Relaxed surfaces of LiSiF5 (P-1)

Miller indices refer to the conventional cell with roughly a = 5.0 Å, b = 4.8 Å, c = 7.0 Å, alpha = 108.1°, beta = 114.0°, gamma = 75.0°. A slab's termination, or an adsorbate's site, needn't be the most stable one. Unless it was free, the lattice is the bulk crystal's, which may come from another functional.

A (010) slab (30 F, 6 Li and 6 Si atoms), relaxed in r2SCAN+rVV10:
42
Lattice="5.0139 0 0 -2.7584 6.3755 0 0 0 27.5384" pbc="T T F"
Li -0.189 5.51 7.569
F -0.8 3.87 7.826
F 1.492 5.817 7.989
F 1.38 0.243 8.3
F 2.297 2.741 8.458
F -0.529 1.664 8.841
Si 3.627 3.198 9.243
Si 0.068 0.065 9.296
F 2.84 4.793 9.718
F -0.023 3.73 10.009
F 0.991 6.208 10.273
F 0.916 0.667 10.562
F 3.058 2.584 10.669
Li 2.587 0.901 11.435
Li 0.905 4.299 11.558
F 0.624 2.626 12.43
F -0.491 5.334 12.445
F 3.797 1.223 12.829
F 2.244 4.942 12.754
F 0.989 0.586 13.695
Si -0.121 2.01 13.769
F -1.231 3.433 13.844
Si -1.5 5.198 13.769
F 0.975 2.797 14.709
F -0.23 5.454 14.784
F 4.148 1.394 15.108
F 2.505 5.061 15.094
Li 1.109 6.096 15.981
Li 2.185 3.119 16.103
F 1.714 1.436 16.869
F -1.158 3.353 16.977
F 1.022 4.187 17.265
F 4.795 0.289 17.53
F -0.827 5.602 17.82
Si -0.31 3.955 18.243
Si 1.145 0.822 18.296
F 0.287 2.356 18.697
F 2.475 1.279 19.081
F -1.623 3.777 19.239
F 0.521 4.578 19.55
F 0.558 0.149 19.712
Li 2.202 4.885 19.969

A (100) slab (30 F, 6 Li and 6 Si atoms), relaxed in r2SCAN+rVV10 with the first 14 atoms held:
42
Lattice="4.8492 0 0 2.2643 6.5672 0 0 0 27.4847" pbc="T T F"
Li 4.786 5.924 11.58
F 2.227 1.008 12.522
F 6.373 5.411 12.452
F 4.941 1.98 12.672
F 3.743 4.793 12.742
F 2.033 3.233 13.383
Si 1.301 1.657 13.742
Si 2.433 4.941 13.742
F 0.569 0.082 14.102
F 5.972 5.089 14.743
F 2.51 1.335 14.813
F 5.224 2.307 14.963
F 3.342 4.471 15.033
Li 4.929 3.958 15.905
Li 3.633 4.264 7.488
F 5.29 3.787 7.828
F 3.123 5.903 7.884
F 3.609 0.286 8.169
F 2.576 3.073 8.294
F 0.73 1.599 8.781
Si 0.009 0.007 9.153
Si 1.205 3.248 9.212
F 6.468 4.935 9.6
F 4.669 3.438 10.099
F 3.549 6.251 10.158
F 4.006 0.632 10.444
F 2.013 2.743 10.545
Li 3.662 2.273 11.333
Li 3.789 1.042 16.152
F 0.589 0.572 16.94
F 3.445 2.683 17.041
F 1.317 3.632 17.327
F 5.046 6.444 17.385
F 3.248 4.947 17.885
Si 1.397 0.067 18.273
Si 2.593 3.308 18.332
F 1.872 1.716 18.704
F 4.875 0.242 19.191
F 3.842 3.029 19.316
F 1.743 3.979 19.601
F 4.426 6.095 19.657
Li 6.083 5.618 19.997

A (101) slab (50 F, 10 Li and 10 Si atoms), relaxed in r2SCAN+rVV10 with the first 27 atoms held:
70
Lattice="4.8492 0 0 3.5652 9.3992 0 0 0 30.8148" pbc="T T F"
F 5.418 2.448 12.38
F 2.51 3.889 12.395
Si 5.018 0.779 12.892
F 6.242 7.069 13.388
F 3.334 8.51 13.404
F 3.708 1.393 13.695
Li 3.823 4.245 13.702
F 3.528 6.146 13.727
F 1.078 0.992 14.248
Si 7.451 7.305 14.481
F 5.409 4.219 14.714
F 6.525 8.465 15.235
Li 2.665 0.966 15.26
F 2.78 3.818 15.267
F 6.719 6.101 15.559
F 3.811 7.541 15.574
Si 6.319 4.432 16.07
F 3.977 1.323 16.567
F 1.069 2.763 16.582
F 1.264 0.399 16.906
F 5.009 5.046 16.874
Li 5.124 7.898 16.881
F 2.379 4.645 17.427
Si 5.187 1.559 17.66
F 6.71 7.872 17.893
F 4.26 2.718 18.414
Li 3.966 4.618 18.439
F 5.244 1.724 6.518
F 4.57 8.91 6.984
Si 1.087 0.951 7.742
F 2.338 1.984 7.797
Li 4.732 7.493 8.34
F 6.314 6.5 8.44
F 4.755 1.298 8.79
F 3.705 5.877 8.906
F 1.874 0.054 8.994
Li 3.543 2.683 9.175
F 7.884 8.112 9.33
Si 7.328 6.603 9.747
F 1.913 4.918 10.228
F 4.863 3.47 10.26
F 2.166 2.533 10.5
F 6.015 7.271 10.629
Li 6.216 9.266 10.655
F 3.348 6.597 11.156
Si 6.129 3.686 11.306
F 4.111 0.579 11.529
F 1.473 0.144 12.094
F 5.218 4.809 12.131
Li 4.902 6.657 12.155
F 4.121 7.535 18.46
F 4.433 0.387 18.734
F 1.529 1.792 18.772
Si 7.606 8.009 19.267
Li 2.98 2.22 19.743
F 5.347 4.87 19.744
F 7.285 6.479 19.797
F 2.62 3.977 20.047
F 6.307 8.705 20.065
F 3.674 8.384 20.627
Si 6.387 4.832 21.038
F 3.835 1.656 21.349
Li 5.256 7.817 21.291
F 5.514 6.094 21.694
F 5.753 3.553 21.788
F 2.77 5.188 22.013
F 1.161 0.779 22.413
Si 4.505 1.127 22.67
F 7.329 9.21 23.072
F 4.353 2.158 23.814

A (10-2) slab (50 F, 10 Li and 10 Si atoms), relaxed in r2SCAN+rVV10 with the first 20 atoms held:
70
Lattice="4.8492 0 0 -5.1866 9.6632 0 0 0 29.887" pbc="T T F"
Li -0.401 9.409 12.049
F 1.338 1.279 12.874
F 2.996 3.079 13.214
F -2.353 7.278 13.581
F -0.695 9.078 13.921
F -0.142 4.208 14.467
Li 1.043 0.948 14.746
F -0.543 1.942 14.935
Si -1.453 3.315 14.943
Si -1.621 8.147 14.943
F -2.831 9.264 14.887
F -2.362 4.689 14.952
F -0.412 7.03 15
Li 0.9 5.683 15.141
F 2.086 2.423 15.42
F -2.548 7.216 15.966
F -0.889 9.016 16.306
F -1.053 3.552 16.673
F 0.606 5.352 17.013
Li -2.842 6.885 17.838
F 0.425 0.369 7.222
F 1.002 6.026 7.313
F 2.324 1.77 8.14
Si 1.032 0.855 8.612
F 0.145 2.252 8.775
F -3.126 9.205 8.83
Li -1.507 3.128 8.936
F 2.135 4.75 8.894
Si 0.875 5.816 8.869
F -0.316 6.972 8.975
Li -1.523 8.401 9.21
F 4.773 0.082 9.622
F -0.09 4.761 9.611
F -3.098 6.747 10.005
F 1.718 1.331 10.506
F -1.558 3.108 10.868
F -1.5 7.951 11.335
Li -0.33 4.455 11.646
Si 2.295 2.157 11.829
F 1.12 3.323 11.751
F -1.778 5.689 11.825
F -3.717 8.319 11.839
Si -2.747 7.004 11.875
F 3.528 1.078 12.037
F 0.821 6.048 12.243
F 1.122 0.583 17.644
F -1.584 5.553 17.85
F 0.474 7.975 18.048
Si -0.496 9.291 18.012
F 3.722 0.942 18.062
F 0.824 3.308 18.136
Si -0.351 4.474 18.058
Li 2.274 2.176 18.241
F -1.743 8.343 18.552
F -1.347 3.522 19.019
F 0.226 5.3 19.381
F -4.994 9.547 19.882
F 2.034 1.87 20.276
F -2.83 6.549 20.265
Li -1.72 7.893 20.677
F -2.927 9.322 20.912
Si 1.069 0.815 21.018
F -0.191 1.881 20.993
Li -1.398 3.503 20.951
F 1.799 4.378 21.112
F -0.117 7.089 21.057
Si 0.912 5.776 21.275
F -0.38 4.861 21.747
F 0.942 0.605 22.574
F -3.33 6.262 22.665

A (01-1) slab (30 F, 6 Li and 6 Si atoms), relaxed in r2SCAN+rVV10 with the first 16 atoms held:
42
Lattice="5.0139 0 0 3.5136 6.8963 0 0 0 27.2905" pbc="T T F"
F 6.768 6.087 11.22
F 1.643 0.949 11.88
F 4.9 5.524 12.526
Si 6.151 6.585 12.673
F 3.889 0.749 12.82
F 7.146 5.325 13.466
Li 4.922 2.058 13.694
F 3.599 3.452 13.736
F 2.021 0.187 14.126
F 6.351 3.165 14.23
Si 2.516 4.183 14.768
F 3.695 5.2 15.306
F 4.512 1.282 15.41
F 6.448 4.913 15.801
Li 5.124 6.307 15.843
F 2.901 3.04 16.07
F 4.399 3.884 7.499
F 3.553 6.182 7.92
Si 4.536 5.079 8.478
F 5.951 5.758 8.48
F 5.99 3.351 9.408
Li 3.734 0.158 9.656
F 2.552 1.531 9.672
F 5.283 1.078 9.936
F 3.981 4.86 9.93
Si 1.319 2.218 10.559
F 2.401 3.189 11.347
F 5.139 2.755 11.615
Li 3.892 4.105 11.857
F 2.572 0.746 16.682
Si 3.902 1.7 16.89
F 5.131 2.793 17.103
F 4.76 0.45 17.648
Li 6.169 4.223 17.603
F 4.882 5.555 17.923
F 3.237 2.226 18.344
F 2.641 5.012 18.316
Si 3.756 5.944 19.105
F 1.222 0.302 19.607
Li 2.821 1.058 19.669
F 7.533 6.653 19.967
F 4.228 4.86 20.183

A (01-2) slab (50 F, 10 Li and 10 Si atoms), relaxed in r2SCAN+rVV10 with the first 22 atoms held:
70
Lattice="5.0139 0 0 4.7717 9.9164 0 0 0 29.0418" pbc="T T F"
Li 6.181 8.618 11.53
F 2.934 2.18 12.234
F 8.293 7.105 12.713
F 4.89 5.233 12.858
F 4.401 0.596 13.27
F 5.77 8.641 13.414
F 6.357 3.649 13.894
F 1.633 0.813 14.206
Li 2.667 2.368 14.445
F 4.096 3.598 14.463
Si 5.275 4.748 14.521
Si 5.154 9.706 14.521
F 6.453 5.897 14.579
Li 7.883 7.128 14.597
F 8.916 8.682 14.836
F 4.192 5.846 15.148
F 4.779 0.855 15.627
F 6.148 8.899 15.772
F 5.659 4.262 16.184
F 2.257 2.39 16.328
F 7.615 7.315 16.808
Li 4.369 0.877 17.511
F 6.865 7.879 6.99
F 2.902 2.926 7.611
F 5.486 3.579 7.904
F 3.632 6.443 7.942
Si 7.414 7.452 8.428
Si 1.671 2.779 8.542
F 1.224 1.28 8.614
F 6.461 6.099 8.626
F 8.516 8.68 8.613
Li 4.838 5.362 8.7
Li 4.928 9.591 9.172
F 6.321 8.362 9.324
F 1.895 3.441 9.93
F 3.691 1.523 9.964
F 8.009 6.914 10.334
F 4.472 4.967 10.454
F 4.912 9.886 11.014
F 5.194 7.023 11.307
F 7.636 9.821 11.547
Si 4.005 1.101 11.553
Si 3.859 6.088 11.555
F 5.221 2.231 11.678
F 2.63 5.034 11.883
Li 6.597 3.476 11.969
Li 3.952 6.019 17.073
F 2.906 4.462 17.159
F 5.329 7.264 17.364
Si 1.677 3.407 17.487
Si 6.545 8.394 17.489
F 7.685 9.59 17.495
F 5.355 2.472 17.735
F 5.395 9.526 18.028
F 6.077 4.528 18.588
F 2.541 2.581 18.708
F 3.64 6.054 19.112
F 6.859 7.972 19.078
F 4.229 1.133 19.718
Li 5.379 9.821 19.87
Li 5.711 4.133 20.342
F 2.033 0.815 20.428
F 4.089 3.396 20.415
F 4.312 8.215 20.427
Si 3.864 6.716 20.5
Si 3.135 2.044 20.613
F 1.903 3.053 21.1
F 5.063 5.916 21.138
F 7.647 6.569 21.431
F 3.684 1.616 22.051

A (01-2) slab (100 F, 20 Li and 20 Si atoms), relaxed in r2SCAN+rVV10 with the first 44 atoms held:
140
Lattice="5.0139 0 0 4.5296 19.8327 0 0 0 29.0418" pbc="T T F"
Li 6.181 8.618 11.53
Li 5.938 18.534 11.53
F 2.934 2.18 12.234
F 7.706 12.096 12.234
F 3.279 7.105 12.713
F 8.05 17.021 12.713
F 4.89 5.233 12.858
F 4.648 15.149 12.858
F 4.401 0.596 13.27
F 4.159 10.513 13.27
F 5.77 8.641 13.414
F 5.528 18.557 13.414
F 1.343 3.649 13.894
F 6.115 13.566 13.894
F 1.633 0.813 14.206
F 6.405 10.729 14.206
Li 2.667 2.368 14.445
Li 7.439 12.284 14.445
F 4.096 3.598 14.463
Si 5.275 4.748 14.521
Si 5.154 9.706 14.521
F 3.854 13.515 14.463
Si 5.033 14.664 14.521
Si 4.911 19.622 14.521
F 1.44 5.897 14.579
Li 2.869 7.128 14.597
F 6.211 15.813 14.579
Li 7.64 17.044 14.597
F 3.902 8.682 14.836
F 8.674 18.599 14.836
F 4.192 5.846 15.148
F 3.95 15.762 15.148
F 4.779 0.855 15.627
F 4.537 10.771 15.627
F 6.148 8.899 15.772
F 5.906 18.815 15.772
F 5.659 4.262 16.184
F 5.417 14.179 16.184
F 2.257 2.39 16.328
F 7.029 12.307 16.328
F 2.601 7.315 16.808
F 7.373 17.232 16.808
Li 4.369 0.877 17.511
Li 4.127 10.794 17.511
F 1.855 7.88 6.989
F 6.627 17.796 6.989
F 2.896 2.925 7.611
F 7.667 12.841 7.611
F 5.479 3.574 7.908
F 3.643 6.452 7.942
F 5.237 13.49 7.908
F 8.414 16.368 7.942
Si 2.403 7.452 8.427
Si 7.175 17.368 8.427
Si 1.667 2.776 8.545
Si 6.439 12.693 8.545
F 1.223 1.276 8.619
F 1.457 6.093 8.619
F 3.497 8.687 8.617
F 5.994 11.192 8.619
F 6.229 16.009 8.619
F 8.268 18.603 8.617
Li 4.843 5.365 8.702
Li 4.601 15.281 8.702
Li 4.932 9.584 9.17
Li 4.69 19.501 9.17
F 6.316 8.353 9.322
F 6.074 18.27 9.322
F 1.892 3.44 9.931
F 6.664 13.357 9.931
F 3.689 1.526 9.965
F 3.447 11.443 9.965
F 2.995 6.913 10.334
F 7.766 16.829 10.334
F 4.474 4.967 10.454
F 4.231 14.884 10.454
F 4.911 9.885 11.011
F 4.669 19.802 11.011
F 5.194 7.023 11.307
F 4.952 16.94 11.307
F 2.621 9.822 11.546
F 7.393 19.738 11.546
Si 4.004 1.102 11.552
Si 3.859 6.088 11.556
Si 3.762 11.018 11.552
Si 8.631 16.004 11.556
F 5.221 2.23 11.678
F 4.979 12.146 11.678
F 2.631 5.032 11.883
F 7.403 14.949 11.883
Li 1.582 3.477 11.968
Li 6.354 13.393 11.968
Li 3.953 6.019 17.073
Li 3.711 15.935 17.073
F 2.904 4.463 17.159
F 7.676 14.379 17.159
F 5.328 7.265 17.364
F 5.086 17.182 17.364
Si 1.676 3.407 17.486
Si 6.545 8.394 17.489
F 2.672 9.59 17.496
Si 6.448 13.324 17.486
Si 6.303 18.31 17.489
F 7.444 19.506 17.496
F 5.355 2.472 17.735
F 5.113 12.388 17.735
F 5.396 9.526 18.03
F 5.154 19.443 18.03
F 1.062 4.528 18.588
F 5.834 14.444 18.588
F 2.541 2.582 18.708
F 7.313 12.499 18.708
F 3.644 6.055 19.11
F 1.846 7.969 19.077
F 8.415 15.971 19.11
F 6.618 17.885 19.077
F 4.233 1.142 19.72
F 3.991 11.058 19.72
Li 5.375 9.827 19.871
Li 5.133 19.744 19.871
Li 5.706 4.131 20.34
Li 5.464 14.047 20.34
F 2.039 0.808 20.424
F 4.079 3.403 20.423
F 4.313 8.219 20.423
F 6.811 10.725 20.424
F 3.836 13.319 20.423
F 9.085 18.136 20.423
Si 3.868 6.719 20.497
Si 8.64 16.635 20.497
Si 3.133 2.043 20.615
Si 2.89 11.96 20.615
F 1.893 3.043 21.099
F 5.07 5.922 21.133
F 6.665 12.96 21.099
F 4.828 15.838 21.133
F 2.64 6.571 21.431
F 7.412 16.487 21.431
F 3.681 1.615 22.053
F 3.439 11.532 22.053
